Relaxed point defects in NaBiSiO5 (C2/c)

Each is one defect in a periodic cell, named by the atoms that it adds and removes. Nearby atoms may have rearranged, and its site needn't be the most stable one. Unless it was free, the lattice is the bulk crystal's, which may come from another functional.

Na in place of one O atom (Bi10Na11O49Si10, charge +3), loosely relaxed in r2SCAN:
80
Lattice="6.583 4.4402 -6.7243 7.1253 4.4402 6.6827 10.2813 -4.4402 -0.0312" pbc="T T T"
O 13.778 1.845 -5.884
Na 16.214 1.389 -5.359
Si 12.609 2.671 -5.083
O 9.2 3.596 -5.091
O 11.435 1.725 -4.469
O 18.33 1.9 -4.342
O 6.477 3.794 -3.995
O 13.402 3.272 -3.718
Bi 11.799 -0.067 -3.449
Bi 8.417 4.458 -3.413
O 7.058 0.626 -2.801
O 13.763 0.683 -2.774
O 10.346 5.021 -2.762
O 12.229 -1.896 -2.497
Si 14.008 2.256 -2.51
O 15.582 2.696 -2.498
Na 14.823 -1.336 -2.356
O 8.801 2.654 -2.38
O 17.689 0.844 -1.787
O 11.103 0.879 -1.754
O 14.431 5.335 -1.828
Si 11.076 6.084 -1.761
Si 11.102 -2.819 -1.731
O 4.337 0.923 -1.666
Si 7.713 1.639 -1.707
Na 7.598 -1.372 -1.361
Na 17.786 3.042 -1.411
Na 10.857 3.103 -1.375
O 13.309 2.63 -1.077
O 20.209 2.586 -1.095
O 9.977 -1.891 -0.96
O 6.566 2.57 -0.954
O 1.532 0.656 -0.596
O 8.412 0.691 -0.578
O 11.806 5.149 -0.627
O 18.644 5.066 -0.543
Bi 10.332 -0.001 -0.069
Bi 20.599 4.384 -0.089
Bi 13.713 4.452 -0.06
Bi 3.489 0.062 0.004
Bi 7.192 4.337 0.032
Na 13.982 0.861 0.21
O 22.569 3.749 0.404
O 15.671 3.763 0.421
O 12.261 -0.589 0.588
O 9.097 3.898 0.597
O 5.448 -0.534 0.775
O 17.494 1.857 0.805
O 14.119 6.304 0.848
O 10.73 1.827 0.952
O 3.786 1.871 1.012
O 5.818 3.713 1.402
Na 16.375 5.819 1.484
O 9.441 -0.816 1.619
Si 16.325 2.767 1.553
O 12.957 3.51 1.628
O 19.904 3.522 1.644
Si 12.962 7.222 1.574
Si 12.917 -1.64 1.677
Si 9.656 2.802 1.697
Na 5.997 1.476 1.802
Na 9.495 5.803 2.038
O 15.159 1.781 2.157
O 8.391 1.936 2.305
O 11.856 6.277 2.348
Na 12.523 1.365 2.442
O 13.63 -0.609 2.727
O 16.996 3.72 2.687
O 10.316 3.71 2.866
Bi 15.576 0.017 3.282
Bi 8.932 0.169 3.335
Bi 12.255 4.441 3.344
O 17.538 0.615 3.837
O 10.82 0.717 3.936
O 5.62 2.535 4.137
O 12.571 2.623 4.409
O 14.779 0.879 4.953
Si 11.428 1.691 5.13
Na 7.788 3.084 5.328
O 10.267 2.583 5.84

Na in place of one O atom (Bi10Na11O49Si10, charge -1), loosely relaxed in r2SCAN:
80
Lattice="6.583 4.4402 -6.7243 7.1253 4.4402 6.6827 10.2813 -4.4402 -0.0312" pbc="T T T"
O 13.743 1.814 -5.787
Si 12.637 2.787 -5.065
O 9.078 3.686 -5.006
Na 9.003 1.493 -4.582
O 11.471 1.897 -4.33
Na 15.265 1.246 -4.199
O 13.401 3.741 -3.979
O 6.356 3.89 -3.932
Bi 11.822 0.054 -3.374
Bi 15.313 4.39 -3.369
Bi 8.462 4.57 -3.184
O 6.98 0.54 -2.794
O 10.583 5.057 -2.785
O 13.733 0.702 -2.701
O 12.256 -1.833 -2.496
O 8.759 2.44 -2.39
O 15.584 2.526 -2.284
Si 11.14 -2.808 -1.823
O 11.073 0.872 -1.65
O 14.484 5.318 -1.727
Si 11.16 6.114 -1.72
O 4.19 0.821 -1.642
Si 7.646 1.533 -1.648
Si 14.371 1.663 -1.53
Na 14.394 -1.402 -1.406
Na 10.885 3.103 -1.349
Na 17.591 3.139 -1.165
O 20.178 2.55 -1.097
O 10.018 -1.957 -0.974
O 6.517 2.37 -0.851
O 13.268 2.679 -0.892
O 1.532 0.558 -0.761
O 8.324 0.459 -0.566
O 18.616 5.082 -0.564
O 11.796 5.225 -0.499
O 15.003 0.683 -0.429
Bi 20.547 4.399 -0.108
Bi 6.912 4.456 -0.098
Bi 10.284 -0.077 0.007
Bi 13.709 4.55 0.025
Bi 3.427 -0.043 0.065
O 12.281 -0.632 0.427
O 5.383 -0.636 0.585
O 8.969 3.771 0.578
O 22.45 3.796 0.573
O 15.648 3.915 0.614
Na 10.398 -3.469 0.821
O 3.816 1.913 0.843
O 17.487 2.046 0.912
O 10.689 1.763 0.98
O 14.026 6.347 1.053
Na 6.245 1.398 1.334
Na 13.115 1.396 1.349
Si 12.971 -1.596 1.575
O 12.857 3.584 1.643
O 9.522 -1.044 1.706
Si 9.572 2.757 1.669
Si 16.355 2.883 1.687
O 6.201 3.6 1.655
O 19.832 3.612 1.666
Si 12.831 7.244 1.749
Na 9.371 5.809 1.875
O 11.842 -2.498 2.262
O 8.413 1.803 2.374
O 15.226 1.945 2.429
O 11.722 6.268 2.45
O 13.672 -0.549 2.613
O 16.986 3.865 2.849
O 10.192 3.687 2.87
Bi 15.602 0.009 3.239
Bi 12.137 4.399 3.379
O 17.568 0.708 3.723
O 10.649 0.535 4.016
O 12.493 2.518 4.298
O 5.699 2.676 4.353
Na 8.16 3.066 4.566
Na 14.892 3.001 4.763
O 14.844 0.834 4.981
Si 11.348 1.616 5.034
O 10.216 2.552 5.752

Na in place of one O atom (Bi10Na11O49Si10, charge -3), loosely relaxed in r2SCAN:
80
Lattice="6.583 4.4402 -6.7243 7.1253 4.4402 6.6827 10.2813 -4.4402 -0.0312" pbc="T T T"
O 13.718 1.799 -5.739
Si 12.571 2.771 -5.049
O 9.09 3.686 -4.97
Si 5.71 2.848 -4.898
Na 8.995 1.479 -4.558
O 11.411 1.826 -4.36
Na 15.234 1.311 -4.133
O 13.278 3.717 -3.981
O 6.331 3.954 -3.901
Bi 11.842 0.028 -3.368
Bi 15.354 4.374 -3.368
Bi 8.429 4.602 -3.16
O 6.983 0.587 -2.831
O 10.552 5.069 -2.754
O 13.74 0.631 -2.625
O 12.277 -1.895 -2.548
O 8.749 2.474 -2.392
O 15.684 2.298 -2.134
O 11.06 0.87 -1.668
Si 7.637 1.558 -1.663
Si 11.139 6.108 -1.679
O 4.157 0.832 -1.649
O 14.487 5.363 -1.6
Na 14.369 -1.42 -1.395
Si 14.406 1.583 -1.428
Na 10.893 3.102 -1.331
O 10.017 -1.955 -1.119
O 20.16 2.575 -1.088
Na 17.528 3.246 -1.123
O 6.491 2.383 -0.876
O 1.503 0.552 -0.751
O 13.305 2.643 -0.844
O 8.306 0.473 -0.612
O 18.649 5.163 -0.507
O 11.742 5.224 -0.447
O 14.905 0.565 -0.277
Bi 17.135 0.033 -0.158
Bi 20.556 4.419 -0.096
Bi 10.273 -0.1 -0.023
Bi 13.709 4.574 0.045
Bi 3.407 -0.057 0.058
O 12.312 -0.647 0.383
O 5.343 -0.69 0.538
O 8.966 3.834 0.503
O 22.464 3.824 0.584
O 15.66 3.918 0.67
Na 10.318 -3.332 0.793
O 3.834 1.888 0.841
O 10.662 1.8 0.902
O 17.489 2.025 0.93
O 14.013 6.364 1.141
Na 6.326 1.332 1.33
Na 13.068 1.388 1.362
Si 12.986 -1.596 1.539
O 9.539 -1.148 1.525
Si 9.546 2.796 1.603
O 6.194 3.564 1.644
Si 16.365 2.872 1.706
O 12.884 3.587 1.657
O 19.827 3.591 1.655
Na 9.385 5.796 1.825
O 11.867 -2.511 2.227
O 8.409 1.91 2.34
O 15.241 1.927 2.449
O 11.71 6.319 2.477
O 13.677 -0.568 2.605
O 10.212 3.745 2.789
O 16.993 3.832 2.884
Bi 15.604 -0.026 3.238
Bi 12.135 4.438 3.371
O 17.601 0.63 3.683
O 10.842 0.597 3.972
O 12.581 2.615 4.341
O 5.683 2.669 4.394
Na 8.206 3.026 4.498
Na 14.946 3.023 4.672
Si 18.268 1.593 4.809
O 14.847 0.836 4.972
Si 11.437 1.652 5.011
O 10.251 2.572 5.694

Na in place of one O atom (Bi10Na11O49Si10, charge +2, atomic moments summing to 0.9 μB), loosely relaxed in r2SCAN:
80
Lattice="6.583 4.4402 -6.7243 7.1253 4.4402 6.6827 10.2813 -4.4402 -0.0312" pbc="T T T"
O 13.778 1.844 -5.881
Na 16.214 1.386 -5.358
Si 12.605 2.671 -5.089
O 9.209 3.601 -5.093
O 11.431 1.718 -4.491
O 18.323 1.884 -4.42
O 6.466 3.797 -4.012
O 13.385 3.266 -3.717
Bi 11.79 -0.062 -3.443
Bi 8.415 4.472 -3.423
O 7.072 0.579 -2.836
O 13.765 0.688 -2.783
O 10.363 5.021 -2.765
O 12.226 -1.896 -2.497
Si 13.991 2.261 -2.51
O 15.568 2.705 -2.508
Na 14.853 -1.334 -2.356
O 8.795 2.617 -2.448
O 17.737 0.886 -1.858
O 14.452 5.338 -1.819
Si 11.105 -2.826 -1.729
O 4.314 0.918 -1.682
O 11.134 0.893 -1.741
Si 7.707 1.621 -1.742
Si 11.074 6.073 -1.743
Na 7.614 -1.377 -1.374
Na 17.768 3.041 -1.382
Na 10.826 3.109 -1.367
O 13.315 2.627 -1.07
O 20.2 2.566 -1.067
O 9.989 -1.894 -0.95
O 6.555 2.502 -0.992
O 1.539 0.647 -0.599
O 8.434 0.669 -0.622
O 11.797 5.13 -0.608
O 18.642 5.063 -0.539
Bi 10.344 -0.003 -0.069
Bi 20.591 4.373 -0.084
Bi 13.713 4.45 -0.058
Bi 3.494 0.068 0.006
Bi 7.169 4.347 0.009
Na 14.053 0.829 0.214
O 22.56 3.748 0.398
O 15.659 3.798 0.461
O 12.293 -0.576 0.559
O 9.128 3.876 0.565
O 5.453 -0.531 0.769
O 17.503 1.945 0.842
O 14.107 6.31 0.845
O 10.741 1.807 0.971
O 3.796 1.887 1
O 5.786 3.692 1.484
Na 16.351 5.833 1.538
O 9.439 -0.813 1.618
Si 16.327 2.796 1.593
O 12.932 3.505 1.617
Si 12.95 7.224 1.572
Si 12.916 -1.633 1.668
Si 9.666 2.81 1.678
O 19.918 3.525 1.662
Na 5.999 1.48 1.818
Na 9.476 5.791 2.003
O 15.156 1.811 2.196
O 8.4 1.94 2.296
O 11.85 6.272 2.343
Na 12.537 1.367 2.428
O 16.968 3.772 2.738
O 13.585 -0.618 2.756
O 10.319 3.702 2.869
Bi 15.565 0.007 3.295
Bi 8.945 0.185 3.327
Bi 12.256 4.436 3.338
O 17.529 0.614 3.858
O 10.832 0.715 3.942
O 5.617 2.536 4.192
O 12.575 2.624 4.419
O 14.771 0.878 4.967
Si 11.433 1.693 5.135
Na 7.768 3.09 5.319
O 10.272 2.586 5.841

Na in place of one Bi atom (Bi9Na11O50Si10, charge -4), loosely relaxed in r2SCAN:
80
Lattice="6.583 4.4402 -6.7243 7.1253 4.4402 6.6827 10.2813 -4.4402 -0.0312" pbc="T T T"
O 13.755 1.855 -5.836
O 9.185 3.533 -5.159
Si 12.654 2.813 -5.096
Na 16.24 1.262 -4.596
Na 8.871 1.494 -4.537
O 18.344 2.041 -4.354
O 11.513 1.904 -4.332
O 13.343 3.768 -3.955
O 6.234 3.585 -3.695
Bi 11.851 0.045 -3.388
Na 8.432 4.445 -3.378
Bi 15.297 4.397 -3.411
O 10.636 5.298 -3.066
O 13.803 0.672 -2.833
O 6.921 0.541 -2.709
O 12.233 -1.841 -2.491
O 15.632 2.538 -2.459
O 8.802 2.403 -2.439
Na 18.271 2.953 -2.246
Na 10.908 3.177 -2.201
Na 14.773 -1.387 -1.945
Si 11.199 6.131 -1.857
Si 11.079 -2.77 -1.765
O 4.179 0.834 -1.669
O 11.154 0.933 -1.672
Si 7.68 1.618 -1.672
Si 14.492 1.629 -1.694
O 14.533 5.306 -1.726
O 17.964 0.914 -1.627
Na 7.501 -1.392 -1.425
O 9.952 -1.818 -1.064
O 20.326 2.606 -1.118
O 13.392 2.59 -0.956
O 6.557 2.496 -0.853
O 1.459 0.608 -0.722
O 18.66 4.989 -0.721
O 11.799 5.07 -0.743
O 15.139 0.618 -0.605
O 8.323 0.56 -0.541
Bi 20.596 4.397 -0.07
Bi 6.904 4.471 -0.066
Bi 3.38 -0.027 0.027
Bi 10.28 0.002 -0.029
Bi 13.676 4.488 -0.035
O 5.424 -0.614 0.541
O 12.241 -0.556 0.472
O 22.472 3.814 0.634
O 15.611 3.894 0.612
O 8.823 3.833 0.685
O 3.724 1.949 0.813
O 10.612 1.821 0.997
O 17.424 1.888 1.025
O 13.946 6.279 1.009
Na 13.063 1.39 1.359
Si 12.884 -1.616 1.604
O 9.406 -0.935 1.603
O 6.105 3.608 1.631
O 12.834 3.556 1.609
O 19.738 3.576 1.616
Si 9.484 2.772 1.698
Si 16.327 2.877 1.67
Si 12.791 7.193 1.78
Na 5.778 1.388 1.898
Na 9.287 5.79 1.951
O 11.613 6.139 2.298
O 8.332 1.844 2.427
O 15.161 1.972 2.402
O 13.644 -0.541 2.641
O 17.012 3.886 2.771
O 10.153 3.702 2.866
Bi 15.573 0.075 3.251
Bi 12.115 4.368 3.362
O 17.534 0.743 3.749
O 10.675 0.557 3.846
O 12.526 2.471 4.212
O 5.795 2.744 4.347
Na 8.125 3.094 4.686
Si 11.36 1.567 4.946
O 14.856 0.884 5.007
O 10.263 2.555 5.592

Na in place of one Bi atom (Bi9Na11O50Si10, charge -3, atomic moments summing to 0.8 μB), loosely relaxed in r2SCAN:
80
Lattice="6.583 4.4402 -6.7243 7.1253 4.4402 6.6827 10.2813 -4.4402 -0.0312" pbc="T T T"
O 13.751 1.868 -5.827
O 9.135 3.546 -5.172
Si 12.646 2.82 -5.085
Na 16.235 1.263 -4.642
Na 8.889 1.477 -4.572
O 11.501 1.916 -4.321
O 18.377 2.042 -4.349
O 13.341 3.777 -3.947
O 6.284 3.57 -3.719
Bi 11.849 0.047 -3.39
Na 8.432 4.441 -3.377
Bi 15.3 4.394 -3.407
O 10.58 5.313 -3.045
O 13.807 0.662 -2.84
O 6.905 0.536 -2.71
O 12.234 -1.828 -2.478
O 15.644 2.526 -2.473
O 8.769 2.397 -2.445
Na 18.248 2.967 -2.211
Na 10.913 3.177 -2.166
Na 14.739 -1.394 -1.93
Si 11.082 -2.763 -1.757
Si 11.187 6.151 -1.837
O 4.177 0.827 -1.674
O 11.119 0.94 -1.684
Si 7.638 1.601 -1.663
Si 14.501 1.622 -1.706
O 14.534 5.305 -1.726
O 17.999 0.898 -1.624
Na 7.497 -1.39 -1.421
O 9.949 -1.816 -1.054
O 20.321 2.618 -1.099
O 13.395 2.577 -0.967
O 6.539 2.511 -0.866
O 11.799 5.057 -0.769
O 1.462 0.62 -0.706
O 18.655 4.993 -0.715
O 15.151 0.609 -0.618
O 8.326 0.575 -0.547
Bi 17.185 0.038 -0.09
Bi 20.584 4.416 -0.058
Bi 3.378 -0.037 0.022
Bi 10.284 0.001 -0.033
Bi 13.684 4.469 -0.047
O 12.245 -0.569 0.477
O 5.41 -0.602 0.559
O 15.615 3.888 0.606
O 8.82 3.821 0.668
O 22.469 3.827 0.663
O 3.745 1.931 0.826
O 10.616 1.819 0.987
O 17.431 1.887 1.02
O 13.948 6.268 0.989
Na 13.075 1.395 1.35
Si 12.929 -1.598 1.596
O 9.445 -0.941 1.613
O 6.108 3.612 1.64
O 12.828 3.558 1.598
O 19.736 3.576 1.615
Si 9.482 2.766 1.689
Si 16.331 2.874 1.668
Si 12.801 7.173 1.759
Na 5.808 1.397 1.895
Na 9.291 5.789 1.948
O 11.624 6.148 2.316
O 8.332 1.831 2.412
O 15.164 1.968 2.397
O 13.662 -0.531 2.642
O 17.013 3.883 2.77
O 10.146 3.697 2.859
Bi 15.586 0.09 3.265
Bi 12.104 4.354 3.353
O 10.675 0.561 3.845
O 17.542 0.747 3.756
O 12.526 2.474 4.221
O 5.783 2.738 4.337
Na 8.121 3.095 4.688
Si 11.357 1.569 4.949
O 14.863 0.884 5.022
O 10.257 2.554 5.598

Si in place of one O atom (Bi10Na10O49Si11, charge +2), loosely relaxed in r2SCAN:
80
Lattice="6.583 4.4402 -6.7243 7.1253 4.4402 6.6827 10.2813 -4.4402 -0.0312" pbc="T T T"
O 13.686 1.797 -5.814
Na 16.218 1.404 -5.302
Si 12.534 2.59 -4.984
O 9.186 3.608 -5.035
Na 9.068 1.531 -4.55
O 11.339 1.612 -4.482
O 18.315 1.855 -4.327
O 6.436 3.847 -3.868
O 13.279 3.145 -3.552
Bi 11.837 -0.153 -3.457
Bi 8.396 4.452 -3.338
O 13.818 0.588 -2.997
O 7.142 0.498 -2.93
O 15.695 2.59 -2.771
O 10.395 4.987 -2.798
Si 14.152 2.093 -2.595
O 8.824 2.519 -2.509
O 12.347 -1.888 -2.421
Na 14.73 -1.358 -1.998
O 14.408 5.243 -1.879
O 11.232 0.874 -1.77
Si 7.77 1.505 -1.785
Na 17.999 2.929 -1.82
Si 11.214 -2.865 -1.706
Si 11.058 6.034 -1.74
O 17.902 0.694 -1.629
O 4.363 0.851 -1.605
Na 10.698 3.07 -1.293
Na 7.63 -1.483 -1.196
O 10.053 -1.927 -0.99
O 6.615 2.329 -1.017
O 20.209 2.503 -1.037
O 13.945 2.388 -0.926
O 8.538 0.557 -0.718
O 11.746 5.013 -0.637
O 18.611 4.998 -0.634
O 1.612 0.686 -0.486
O 15.097 0.028 -0.298
Bi 10.439 -0.065 -0.098
Bi 20.529 4.355 -0.102
Si 15.038 1.543 0.039
Bi 13.674 4.697 0.003
Bi 3.523 0.047 0.094
O 16.607 2.218 0.092
Bi 7.094 4.035 0.088
O 9.254 3.78 0.507
O 12.294 -0.652 0.613
O 22.405 3.875 0.63
O 15.614 4.463 0.711
O 13.984 6.543 0.84
O 5.436 -0.562 0.92
O 10.786 1.701 1.009
O 3.857 1.86 1.132
Si 16.158 3.124 1.424
O 9.329 -0.819 1.508
O 19.613 3.388 1.505
O 12.77 3.626 1.516
O 14.855 2.052 1.623
Si 12.929 -1.657 1.745
Si 9.74 2.772 1.656
Si 12.849 7.331 1.721
Na 9.54 5.684 2.084
Na 5.791 1.206 2.297
Na 12.663 1.318 2.255
O 8.414 1.951 2.29
O 11.817 6.296 2.466
O 17.026 3.44 2.705
O 13.531 -0.712 2.898
O 10.354 3.628 2.905
Bi 15.625 -0.075 3.323
Bi 8.973 0.152 3.257
Bi 12.263 4.417 3.38
O 17.746 0.559 3.886
O 10.828 0.718 3.872
O 5.654 2.454 4.269
O 12.637 2.564 4.368
O 14.867 0.804 5.021
Si 11.441 1.679 5.079
Na 8.011 3.085 5.168
O 10.323 2.621 5.783

Si in place of one O atom (Bi10Na10O49Si11, charge +4), loosely relaxed in r2SCAN:
80
Lattice="6.583 4.4402 -6.7243 7.1253 4.4402 6.6827 10.2813 -4.4402 -0.0312" pbc="T T T"
O 13.795 1.761 -5.797
O 9.409 3.864 -5.619
Si 12.76 2.713 -4.99
O 6.986 4.361 -4.96
Na 9.142 1.492 -4.669
Na 15.574 1.342 -4.496
O 11.472 1.876 -4.44
O 5.221 2.327 -4.074
O 13.477 3.67 -3.905
Bi 11.8 0.006 -3.437
Bi 8.775 4.481 -3.002
O 13.742 0.761 -2.911
O 12.148 -1.901 -2.543
O 6.943 0.442 -2.489
O 10.808 4.9 -2.518
O 8.711 2.449 -2.417
O 15.631 2.551 -2.426
Na 14.465 -1.321 -2.023
O 14.492 5.301 -1.889
O 4.064 0.907 -1.805
O 11.014 0.908 -1.787
Si 14.421 1.677 -1.72
O 17.745 0.77 -1.623
Si 7.672 1.559 -1.535
Si 11.278 6.111 -1.542
Na 11.166 3.037 -1.264
Na 7.617 -1.363 -1.212
Na 17.642 2.934 -1.197
O 9.935 -1.809 -1.016
O 20.248 2.495 -1.03
O 6.414 2.43 -0.893
O 13.376 2.628 -0.894
O 15.053 0.548 -0.721
O 1.366 0.637 -0.728
O 18.602 4.963 -0.679
Bi 4.087 -0.66 -0.536
O 8.422 0.668 -0.396
O 12.001 5.356 -0.282
Bi 20.522 4.36 -0.074
Bi 13.931 4.516 -0.106
Bi 16.901 -0.137 -0.025
Bi 10.408 0.007 -0.042
O 12.542 -0.296 0.348
O 22.484 3.72 0.257
O 15.79 3.718 0.438
O 8.609 3.75 0.63
O 5.703 -0.523 0.669
O 10.661 1.948 0.845
O 14.321 6.4 0.802
Si 1.636 0.529 0.855
O 17.353 1.672 1.005
Si 13.159 7.405 1.331
O 15.109 -1.141 1.398
O 12.6 -2.588 1.488
Si 13.365 -1.131 1.47
Na 12.872 1.645 1.487
O 9.69 -1.014 1.612
Si 9.53 2.833 1.632
O 19.785 3.51 1.63
Na 9.265 5.777 1.615
Si 16.289 2.747 1.664
O 13.246 3.75 1.703
Na 5.954 1.304 2.265
O 15.08 1.826 2.3
O 8.482 1.903 2.486
O 10.323 3.95 2.577
O 16.989 3.751 2.736
O 13.312 -0.426 2.945
Bi 8.838 -0.059 3.241
Bi 12.259 4.694 3.171
Bi 15.328 0.056 3.389
O 10.839 0.435 3.654
O 17.363 0.649 3.747
O 5.664 2.645 4.239
O 12.333 2.722 4.48
Na 8.018 3.065 4.613
Si 11.387 1.374 4.824
Si 18.057 1.68 4.816
O 14.662 0.961 5.052
O 10.089 2.191 5.513

Si in place of one O atom (Bi10Na10O49Si11, charge +6), loosely relaxed in r2SCAN:
80
Lattice="6.583 4.4402 -6.7243 7.1253 4.4402 6.6827 10.2813 -4.4402 -0.0312" pbc="T T T"
O 13.799 1.807 -5.784
O 9.4 3.9 -5.499
Si 12.775 2.733 -4.935
O 7.048 4.302 -4.757
Na 15.576 1.35 -4.496
O 11.48 1.889 -4.42
O 5.166 2.255 -4.035
O 13.471 3.689 -3.831
Bi 11.813 0.01 -3.429
Bi 8.718 4.381 -3.047
O 13.763 0.761 -2.919
O 10.647 4.923 -2.642
O 12.142 -1.899 -2.516
O 6.928 0.411 -2.535
O 8.771 2.395 -2.548
O 15.655 2.568 -2.429
Na 14.427 -1.341 -2.001
Si 10.914 -2.732 -1.833
O 17.66 0.769 -1.833
O 4.03 0.886 -1.781
O 11.04 0.913 -1.77
O 14.56 5.34 -1.849
Si 14.448 1.686 -1.747
Si 7.653 1.537 -1.621
Si 11.205 6.141 -1.603
Na 17.739 2.948 -1.311
Na 11.201 3.045 -1.28
Na 7.6 -1.355 -1.174
O 6.44 2.505 -1.059
O 9.889 -1.77 -1.035
O 20.235 2.532 -1.026
O 13.395 2.6 -0.894
O 15.086 0.545 -0.741
O 1.322 0.708 -0.614
O 18.618 4.968 -0.63
Bi 4.127 -0.626 -0.459
O 8.438 0.74 -0.46
O 11.94 5.229 -0.479
Bi 16.914 -0.142 -0.057
Bi 13.908 4.501 -0.123
Bi 10.403 0.006 -0.04
Bi 20.544 4.388 -0.034
O 12.52 -0.46 0.367
O 15.781 3.757 0.431
O 22.551 3.796 0.38
O 8.627 3.768 0.56
O 5.727 -0.461 0.751
O 10.667 1.945 0.83
O 14.273 6.377 0.817
Si 1.617 0.553 0.94
O 17.385 1.701 0.869
O 15.075 -1.187 1.418
Na 12.937 1.604 1.355
Si 13.138 7.349 1.425
Si 13.351 -1.165 1.565
O 9.67 -0.986 1.616
Si 16.317 2.75 1.607
Si 9.518 2.822 1.601
O 13.146 3.726 1.646
Na 16.416 5.834 1.593
O 19.841 3.504 1.659
O 12.51 -2.622 1.772
Na 9.181 5.782 1.797
Na 6.079 1.373 2.197
O 15.128 1.801 2.235
O 8.45 1.901 2.437
O 10.273 3.925 2.591
O 17.044 3.721 2.682
O 13.315 -0.37 2.988
Bi 12.215 4.621 3.184
Bi 8.846 -0.035 3.259
Bi 15.34 0.08 3.393
O 10.817 0.49 3.711
O 17.386 0.648 3.775
O 5.628 2.621 4.2
O 12.318 2.744 4.55
Na 8.036 3.086 4.624
Si 11.375 1.393 4.899
O 14.728 0.958 5.095
O 10.106 2.213 5.673

Si in place of one O atom (Bi10Na10O49Si11, charge +3, atomic moments summing to 0.9 μB), loosely relaxed in r2SCAN:
80
Lattice="6.583 4.4402 -6.7243 7.1253 4.4402 6.6827 10.2813 -4.4402 -0.0312" pbc="T T T"
O 13.694 1.799 -5.803
Na 16.221 1.413 -5.289
Si 12.534 2.587 -4.975
O 9.174 3.636 -5.047
Na 9.062 1.543 -4.59
O 11.335 1.608 -4.483
O 18.364 1.909 -4.291
O 6.447 3.877 -3.893
Bi 11.828 -0.154 -3.457
O 13.28 3.139 -3.541
Bi 8.403 4.462 -3.33
O 13.811 0.576 -2.989
O 7.146 0.498 -2.938
O 15.692 2.581 -2.762
O 10.404 5.007 -2.806
Si 14.148 2.08 -2.583
O 12.321 -1.92 -2.452
O 8.829 2.527 -2.522
Na 14.728 -1.361 -2.012
O 14.4 5.229 -1.874
O 11.23 0.87 -1.766
Si 7.773 1.51 -1.802
Na 17.961 2.929 -1.758
Si 11.195 -2.853 -1.693
Si 11.057 6.048 -1.739
O 17.898 0.693 -1.614
O 4.365 0.852 -1.615
Na 10.7 3.076 -1.291
Na 7.593 -1.451 -1.171
O 20.211 2.539 -1.064
O 10.043 -1.926 -0.977
O 6.604 2.332 -1.044
O 13.946 2.366 -0.908
O 8.531 0.578 -0.714
O 11.744 5.039 -0.631
O 18.622 5.001 -0.642
O 1.608 0.658 -0.523
O 15.1 0.003 -0.288
Bi 10.424 -0.047 -0.094
Bi 20.525 4.364 -0.078
Bi 13.677 4.689 0.007
Bi 3.541 0.029 0.076
Si 15.032 1.522 0.055
O 16.606 2.184 0.124
Bi 7.065 4.016 0.077
O 9.204 3.792 0.525
O 12.299 -0.627 0.611
O 22.417 3.87 0.6
O 15.602 4.421 0.733
O 14.002 6.543 0.83
O 5.442 -0.568 0.919
O 10.769 1.729 0.991
O 3.872 1.859 1.09
O 9.338 -0.818 1.51
Si 16.157 3.095 1.455
O 19.6 3.388 1.505
O 12.788 3.61 1.515
Si 12.959 -1.656 1.694
O 14.869 1.989 1.664
Si 9.718 2.776 1.669
Si 12.867 7.341 1.706
Na 9.587 5.699 2.025
Na 12.636 1.324 2.238
Na 5.797 1.195 2.302
O 8.408 1.945 2.311
O 11.838 6.304 2.455
O 17.027 3.404 2.735
O 13.613 -0.691 2.845
O 10.347 3.65 2.895
Bi 8.974 0.141 3.265
Bi 15.63 -0.045 3.375
Bi 12.267 4.419 3.371
O 17.706 0.527 3.899
O 10.837 0.711 3.862
O 5.662 2.477 4.262
O 12.634 2.566 4.352
O 14.851 0.838 5.028
Si 11.447 1.676 5.068
Na 8.023 3.047 5.211
O 10.324 2.607 5.78

Si in place of one O atom (Bi10Na10O49Si11, charge +5, atomic moments summing to 0.9 μB), loosely relaxed in r2SCAN:
80
Lattice="6.583 4.4402 -6.7243 7.1253 4.4402 6.6827 10.2813 -4.4402 -0.0312" pbc="T T T"
O 13.8 1.78 -5.79
O 9.413 3.899 -5.58
Si 12.772 2.726 -4.967
O 7.018 4.33 -4.859
Na 15.578 1.345 -4.491
O 11.48 1.887 -4.433
O 5.217 2.295 -4.038
O 13.477 3.679 -3.868
Bi 11.808 0.016 -3.432
Bi 8.758 4.374 -3.013
O 13.757 0.762 -2.912
O 10.739 4.898 -2.576
O 12.136 -1.9 -2.533
O 6.906 0.4 -2.471
O 8.749 2.371 -2.451
O 15.646 2.562 -2.425
Na 14.443 -1.328 -2.002
O 14.524 5.325 -1.875
Si 10.911 -2.739 -1.847
O 4.027 0.9 -1.808
O 11.04 0.915 -1.77
O 17.693 0.753 -1.745
Si 14.441 1.682 -1.733
Si 7.649 1.524 -1.555
Si 11.24 6.134 -1.584
Na 17.733 2.93 -1.307
Na 11.196 3.043 -1.252
Na 7.599 -1.373 -1.17
O 20.237 2.522 -1.055
O 9.897 -1.776 -1.037
O 6.422 2.461 -0.958
O 13.392 2.615 -0.891
O 15.068 0.549 -0.722
O 1.326 0.687 -0.664
O 18.613 4.955 -0.649
Bi 4.113 -0.63 -0.504
O 8.419 0.689 -0.4
O 11.964 5.286 -0.395
Bi 20.535 4.364 -0.051
Bi 13.917 4.516 -0.118
Bi 16.914 -0.132 -0.048
Bi 10.403 0.007 -0.038
O 12.528 -0.381 0.345
O 22.513 3.735 0.312
O 15.785 3.769 0.441
O 8.618 3.78 0.607
O 5.721 -0.489 0.706
O 10.662 1.951 0.834
O 14.296 6.391 0.8
Si 1.626 0.552 0.903
O 17.368 1.704 0.908
O 15.081 -1.164 1.412
Na 12.929 1.628 1.368
Si 13.157 7.381 1.384
Si 13.346 -1.144 1.521
O 12.542 -2.596 1.649
O 9.693 -1.002 1.621
Si 9.522 2.829 1.616
Si 16.305 2.76 1.625
Na 16.401 5.872 1.643
O 19.824 3.5 1.655
O 13.19 3.741 1.668
Na 9.143 5.779 1.857
Na 6.034 1.353 2.21
O 15.112 1.822 2.258
O 8.462 1.902 2.455
O 10.293 3.928 2.598
O 17.027 3.743 2.697
O 13.302 -0.368 2.958
Bi 8.843 -0.045 3.25
Bi 12.236 4.656 3.172
Bi 15.326 0.074 3.384
O 10.821 0.462 3.695
O 17.375 0.657 3.75
O 5.646 2.637 4.21
O 12.315 2.73 4.52
Na 8.024 3.079 4.624
Si 11.377 1.38 4.875
O 14.704 0.951 5.079
O 10.104 2.196 5.626
